Relaxed structures from a DFT study of interstitial H in amorphous In-Ga-Zn oxide (In:Ga:Zn = 3:1:1)

They can include metastable forms and reference structures, such as a clean host or a free molecule. Learned potentials proposed many of the starting structures, and made any amorphous part.

A periodic cell (Ga14HIn42O98Zn14, charge -1), relaxed in r2SCAN:
169
Lattice="13.0419 0 0 0 13.0419 0 0 0 13.0419" pbc="T T T"
In 5.128 0.849 0.081
O 3.065 4.313 0.136
O 10.131 12.239 0.134
In 8.097 12.529 0.084
In 6.879 9.698 0.349
O 1.554 6.908 0.424
H 2.843 12.672 0.457
O 12.514 10.076 0.596
O 11.353 1.585 0.697
O 9.112 9.516 0.684
In 5.058 4.492 0.816
O 5.019 6.589 0.855
In 3.349 8.121 0.901
O 6.239 11.723 0.898
O 7.499 4.427 0.967
O 11.294 4.622 1.06
In 12.76 6.23 1.153
O 1.471 2.408 1.261
O 5.646 2.489 1.294
In 1.327 10.783 1.326
Ga 9.43 4.882 1.362
O 3.777 0.277 1.509
In 10.692 10.585 1.475
O 8.154 1.004 1.74
In 12.546 2.994 1.672
In 6.956 6.89 1.916
Ga 7.511 2.798 2.03
Zn 2.292 4.128 1.971
O 9.146 6.606 2.079
O 3.31 10.223 2.066
O 0.84 12.72 2.096
O 6.583 8.892 2.332
Zn 2.133 0.981 2.444
In 4.82 11.668 2.399
In 10.173 1.154 2.479
O 9.322 3.372 2.514
O 0.568 4.765 2.534
O 4.018 4.235 2.76
O 3.138 7.445 2.851
O 10.986 12.231 2.941
O 12.302 7.212 3.052
O 0.7 10.301 3.307
O 8.107 11.394 3.333
In 4.713 2.162 3.354
Zn 10.133 7.567 3.424
O 10.541 9.495 3.415
O 11.714 2.284 3.511
Zn 7.454 0.197 3.578
O 6.292 5.862 3.587
O 5.529 0.167 3.703
O 6.686 2.713 3.717
In 12.932 12.188 3.808
In 3.353 9.218 3.915
O 2.861 1.686 4.043
Ga 0.028 5.787 4.004
In 4.201 5.989 3.994
In 7.065 9.807 4.162
Zn 10.391 3.704 4.348
In 12.416 9.153 4.288
O 5.023 10.534 4.254
O 9.161 0.711 4.486
In 9.796 11.562 4.663
O 11.614 5.144 4.875
In 6.72 4.331 5.036
O 1.537 5.753 5.112
O 8.743 4.015 5.332
Zn 12.397 1.961 5.356
O 9.683 7.381 5.389
O 3.825 7.55 5.383
Zn 4.963 12.193 5.374
O 4.711 4.573 5.521
O 2.062 9.565 5.479
O 11.826 11.096 5.499
O 0.368 0.217 5.564
O 6.76 8.4 5.662
O 12.868 7.869 5.791
O 0.95 2.841 5.902
O 8.528 10.459 5.903
O 3.129 12.403 5.92
In 2.333 1.272 6.127
Zn 8.771 5.8 6.099
In 1.886 7.6 6.222
O 10.907 2.618 6.336
In 8.995 1.753 6.386
Ga 1.148 4.523 6.46
In 11.395 6.623 6.464
Zn 5.063 8.537 6.473
Zn 8.531 8.63 6.5
O 6.288 12.791 6.576
O 4.205 2.102 6.732
Ga 2.674 10.821 6.68
Ga 12.831 11.968 6.841
O 7.045 2.449 6.956
O 7.089 5.543 7.035
Ga 4.215 3.934 7.146
O 4.318 10.221 7.249
Zn 7.752 11.697 7.214
O 9.307 12.899 7.246
Ga 5.686 1.238 7.426
O 12.798 5.248 7.479
O 10.015 5.475 7.59
O 1.098 10.916 7.62
O 2.522 4.408 7.656
In 11.195 3.737 8.148
O 1.739 7.311 8.236
O 4.67 7.644 8.243
O 8.375 8.079 8.345
O 12.203 12.905 8.264
In 7.434 3.937 8.427
O 1.933 1.195 8.48
O 11.424 7.774 8.517
O 5.258 4.175 8.641
In 6.582 6.931 8.592
O 9.318 2.812 8.657
O 6.916 10.953 8.87
Zn 1.735 3.154 8.967
O 12.825 2.84 9.073
In 10.268 12.627 9.09
O 5.229 0.923 9.203
In 12.998 6.49 9.183
In 5.002 9.954 9.203
O 9.999 10.563 9.278
In 9.694 6.596 9.373
Ga 3.137 7.579 9.405
Ga 13.033 1.054 9.497
Zn 1.261 10.26 9.465
Ga 11.142 9.216 9.704
O 7.838 5.649 9.838
O 3.032 9.383 9.883
In 3.207 0.261 9.95
O 11.312 5.274 9.977
In 8.171 9.628 10.038
O 8.554 0.274 10.098
O 6.317 8.444 10.203
Ga 8.803 2.056 10.32
O 7.111 2.961 10.345
O 1.607 11.922 10.334
In 6.545 12.551 10.307
O 12.747 9.588 10.423
In 4.846 3.314 10.493
O 2.676 3.863 10.515
O 11.372 0.694 10.597
O 4.552 11.63 10.56
O 0.955 7.041 10.816
O 9.79 8.284 10.759
O 3.736 6.689 10.89
O 1.102 1.234 11.088
O 3.897 1.665 11.592
O 9.536 3.101 11.633
In 7.808 4.495 11.747
O 7.54 10.894 11.661
O 5.703 4.811 11.813
In 2.104 5.632 11.809
In 5.546 7.197 11.835
Zn 3.467 10.377 11.754
In 11.252 4.358 11.865
Ga 0.783 12.549 11.88
O 6.812 0.699 12.033
In 1.93 2.729 12.227
In 0.239 8.576 12.22
O 0.283 4.26 12.35
Ga 11.548 0.213 12.458
O 9.469 5.577 12.513
O 4.834 9.11 12.681
O 11.678 7.352 12.845
O 2.061 9.447 12.789
O 2.387 12.074 12.833
O 7.385 7.563 12.873
In 9.586 7.691 12.863

A periodic cell (Ga14HIn42O98Zn14, charge -1), relaxed in HSE06:
169
Lattice="13.0419 0 0 0 13.0419 0 0 0 13.0419" pbc="T T T"
In 5.064 1.002 0.003
O 3.072 4.282 0.079
In 8.06 12.505 0.13
O 10.093 12.23 0.194
In 6.908 9.658 0.365
H 2.829 12.649 0.426
O 1.575 6.863 0.458
O 12.5 10.11 0.605
O 11.354 1.548 0.744
O 9.14 9.491 0.698
In 5.036 4.522 0.824
O 7.514 4.416 0.948
O 5.025 6.596 0.859
In 3.335 8.129 0.911
O 11.305 4.624 1.048
O 6.337 11.604 0.983
O 1.438 2.409 1.2
In 12.761 6.244 1.174
O 5.622 2.535 1.291
O 3.783 0.258 1.388
Ga 9.436 4.879 1.356
In 1.3 10.793 1.361
In 10.687 10.575 1.516
In 12.525 2.984 1.683
O 8.153 1.016 1.754
Zn 2.278 4.121 1.914
In 6.974 6.88 1.91
Ga 7.518 2.806 2.028
O 9.148 6.586 2.091
O 3.284 10.257 2.084
O 0.851 12.716 2.165
In 4.815 11.684 2.341
Zn 2.16 0.989 2.373
O 6.646 8.857 2.351
In 10.168 1.134 2.506
O 9.326 3.379 2.509
O 0.559 4.749 2.525
O 3.986 4.27 2.751
O 3.181 7.485 2.856
O 10.991 12.225 2.984
O 12.318 7.196 3.076
O 0.659 10.306 3.333
In 4.718 2.21 3.384
Zn 10.131 7.551 3.439
O 10.556 9.473 3.427
O 8.133 11.394 3.39
O 11.7 2.292 3.518
O 5.51 0.194 3.625
Zn 7.447 0.181 3.577
O 6.288 5.868 3.568
O 6.675 2.755 3.703
In 3.373 9.244 3.921
In 12.934 12.191 3.861
O 2.87 1.687 3.991
Ga 0.032 5.758 4.002
In 4.214 6.014 3.986
In 7.072 9.809 4.157
O 5.042 10.544 4.204
Zn 10.377 3.71 4.342
In 12.403 9.156 4.318
O 9.161 0.717 4.498
In 9.803 11.584 4.711
O 11.624 5.136 4.888
In 6.737 4.37 5.013
O 1.516 5.772 5.128
O 8.736 4.04 5.321
Zn 4.956 12.218 5.298
Zn 12.414 1.996 5.364
O 9.698 7.365 5.41
O 3.815 7.552 5.383
O 4.746 4.612 5.513
O 2.083 9.566 5.481
O 0.358 0.237 5.608
O 11.819 11.134 5.551
O 6.761 8.431 5.67
O 12.865 7.907 5.832
O 0.989 2.851 5.867
O 8.565 10.444 5.92
O 3.128 12.394 5.856
In 2.384 1.281 6.104
Zn 8.784 5.789 6.142
In 1.884 7.612 6.223
O 10.899 2.616 6.35
In 9.012 1.732 6.395
Ga 1.168 4.522 6.465
In 11.42 6.62 6.459
Zn 5.056 8.538 6.476
Zn 8.54 8.622 6.502
O 6.337 12.78 6.455
O 4.323 2.092 6.569
Ga 2.676 10.841 6.667
Ga 12.822 12.02 6.898
O 7.106 2.414 6.994
Ga 4.24 3.888 7.099
O 7.101 5.518 7.076
Zn 7.729 11.668 7.196
O 4.295 10.214 7.275
O 9.301 12.884 7.25
Ga 5.737 1.194 7.367
O 12.818 5.244 7.49
O 2.555 4.35 7.626
O 10.053 5.497 7.598
O 1.11 10.959 7.622
In 11.182 3.758 8.136
O 1.765 7.272 8.231
O 4.707 7.63 8.245
O 2.196 1.228 8.349
O 8.387 8.066 8.358
O 12.172 12.884 8.378
In 7.42 3.902 8.461
O 11.443 7.774 8.543
O 5.247 4.104 8.626
In 6.612 6.927 8.603
O 9.337 2.833 8.696
Zn 1.753 3.056 8.918
O 6.924 10.92 8.87
O 12.811 2.814 9.007
O 5.291 0.76 9.102
In 10.188 12.59 9.103
In 13.009 6.489 9.184
In 5.005 9.948 9.211
O 9.989 10.545 9.313
In 9.706 6.593 9.379
Ga 3.17 7.566 9.383
Zn 1.276 10.283 9.464
Ga 12.749 1.122 9.65
Ga 11.149 9.211 9.72
In 3.29 0.231 9.831
O 7.854 5.643 9.842
O 3.04 9.357 9.88
O 11.318 5.277 9.978
O 8.513 0.294 10.094
In 8.166 9.605 10.053
O 6.314 8.43 10.211
Ga 8.813 2.067 10.347
O 1.713 11.924 10.344
In 6.556 12.51 10.317
O 7.11 2.969 10.385
O 12.746 9.628 10.433
In 4.74 3.48 10.514
O 2.595 3.909 10.484
O 4.569 11.597 10.568
O 11.189 0.737 10.665
O 0.904 7.054 10.842
O 9.799 8.271 10.765
O 3.732 6.662 10.875
O 0.996 1.253 11.034
O 3.865 1.718 11.476
O 9.541 3.127 11.653
In 7.809 4.502 11.748
O 7.556 10.865 11.666
O 5.704 4.851 11.822
In 2.073 5.655 11.811
In 5.526 7.219 11.847
Zn 3.427 10.371 11.75
Ga 0.785 12.543 11.827
In 11.237 4.393 11.867
O 6.757 0.623 12.068
In 1.854 2.75 12.164
In 0.212 8.61 12.225
O 0.263 4.266 12.304
Ga 11.522 0.174 12.508
O 9.47 5.594 12.517
O 4.814 9.098 12.701
O 2.033 9.426 12.823
O 11.688 7.379 12.888
O 7.382 7.559 12.873
In 9.594 7.691 12.863
O 2.309 12.047 12.856

A periodic cell (Ga14In42O98Zn14), relaxed in r2SCAN:
168
Lattice="13.0419 0 0 0 13.0419 0 0 0 13.0419" pbc="T T T"
O 7.563 7.788 0.004
O 10.1 12.622 0.037
In 7.996 12.732 0.054
O 2.082 5.899 0.564
O 1.301 8.537 0.645
O 9.675 9.6 0.715
In 5.152 4.548 0.802
In 7.604 9.782 0.848
O 11.355 1.822 0.933
In 3.243 7.729 0.92
O 7.455 4.635 1.032
O 5.181 6.646 1.005
O 11.506 4.844 1.083
O 6.512 11.475 1.094
O 5.817 2.57 1.242
In 11.05 11.043 1.195
O 1.588 2.599 1.26
In 0.07 6.552 1.26
In 1.437 10.612 1.352
O 3.943 0.513 1.482
Ga 9.679 4.951 1.458
O 8.174 1.102 1.768
In 12.634 3.151 1.817
Zn 2.341 4.327 1.854
O 9.282 6.66 2.043
Ga 7.529 2.894 2.067
In 7.067 6.696 2.053
O 3.38 10.194 2.05
In 4.815 11.765 2.213
O 1.183 12.542 2.215
Zn 2.204 1.045 2.283
O 9.317 3.495 2.533
In 10.152 1.32 2.586
O 4.052 4.282 2.647
O 0.64 4.82 2.638
O 12.774 10.35 2.577
O 7.453 8.646 2.742
O 3.163 7.32 2.922
O 10.945 12.399 2.863
In 4.743 2.077 3.129
O 12.832 7.359 3.142
O 8.057 11.425 3.408
Zn 9.369 7.929 3.538
O 5.553 0.143 3.631
Zn 7.479 0.242 3.593
O 11.731 2.414 3.638
O 6.666 2.705 3.733
O 10.317 9.53 3.71
In 12.881 12.245 3.672
O 6.316 5.827 3.792
O 2.887 1.784 3.945
In 3.537 9.131 3.855
Ga 0.105 5.813 4.077
In 4.202 5.897 4.1
O 5.09 10.506 4.145
In 12.274 9.124 4.184
In 7.092 9.894 4.416
O 9.179 0.737 4.55
Zn 10.451 3.747 4.533
In 9.811 11.484 4.558
O 11.615 5.26 4.863
O 1.929 9.66 5.097
In 6.677 4.193 5.18
O 1.562 5.791 5.243
Zn 4.968 12.207 5.23
O 11.896 11.108 5.302
Zn 12.427 1.972 5.447
O 8.735 3.94 5.416
O 3.747 7.569 5.423
O 0.398 0.237 5.451
O 9.493 7.336 5.489
O 4.665 4.531 5.641
O 3.141 12.402 5.75
In 2.374 1.283 5.934
O 12.746 8.007 5.866
O 6.745 8.49 5.922
O 0.983 2.858 6.029
O 8.592 10.5 6.005
In 1.758 7.751 6.136
Zn 8.697 5.727 6.232
In 8.988 1.8 6.43
O 10.932 2.639 6.417
In 11.319 6.644 6.439
Ga 2.617 10.818 6.418
Zn 4.999 8.451 6.529
O 6.262 12.745 6.486
Ga 1.202 4.559 6.565
Zn 8.572 8.682 6.658
Ga 12.826 11.937 6.664
O 4.168 2.034 6.827
O 6.992 2.478 7.035
O 7.04 5.449 7.188
O 4.121 10.116 7.184
Ga 4.2 3.844 7.258
Zn 7.688 11.691 7.256
Ga 5.701 1.163 7.407
O 12.787 5.191 7.547
O 1.105 10.9 7.45
O 9.061 13.04 7.461
O 10.049 5.434 7.635
O 2.53 4.355 7.813
O 12.003 12.773 8.005
O 1.682 7.337 8.167
In 11.245 3.677 8.258
O 1.877 1.031 8.378
O 4.669 7.661 8.353
O 11.366 7.76 8.476
O 8.395 8.065 8.473
In 7.388 3.859 8.635
In 6.614 6.937 8.65
O 9.32 2.821 8.749
Zn 1.571 2.94 8.828
O 5.23 4.105 8.79
O 6.878 10.882 8.904
O 5.292 0.725 9.147
In 12.97 6.564 9.132
In 4.953 9.881 9.097
In 10.154 12.557 9.13
O 12.753 2.478 9.169
O 9.881 10.501 9.214
Ga 13.026 0.6 9.299
Zn 1.28 10.371 9.307
In 9.729 6.556 9.408
Ga 3.057 7.525 9.378
Ga 11.076 9.221 9.606
In 3.28 0.134 9.678
O 7.878 5.668 9.891
O 2.891 9.328 9.887
O 11.368 5.234 10.032
O 1.162 12.236 10.095
In 8.153 9.606 10.166
O 12.745 9.625 10.174
O 6.3 8.451 10.265
O 8.554 0.259 10.373
Ga 8.936 2.041 10.417
O 4.47 11.5 10.392
In 6.522 12.456 10.356
O 11.541 0.21 10.524
O 2.259 3.678 10.502
In 4.315 4.285 10.602
O 7.408 3.047 10.698
O 3.475 6.294 10.68
O 9.888 8.246 10.827
O 0.765 7.094 10.906
O 3.129 1.033 11.52
O 10.266 2.493 11.625
In 1.705 5.419 11.619
Zn 3.528 10.302 11.662
In 7.75 4.715 11.844
O 5.787 5.336 11.769
O 7.648 10.868 11.782
In 11.319 4.311 11.928
Ga 0.703 12.137 11.904
In 5.71 7.44 12.01
In 0.057 8.823 12.044
O 6.408 0.544 12.089
In 1.642 2.348 12.175
O 0.201 0.8 12.328
Ga 11.263 0.922 12.302
O 0.271 4.007 12.311
O 3.909 3.46 12.539
O 9.556 5.445 12.535
O 4.296 8.819 12.559
O 2.193 11.277 12.557
In 4.728 1.413 12.819
O 12.647 10.854 12.819
O 11.817 7.484 12.979
In 9.757 7.658 12.956
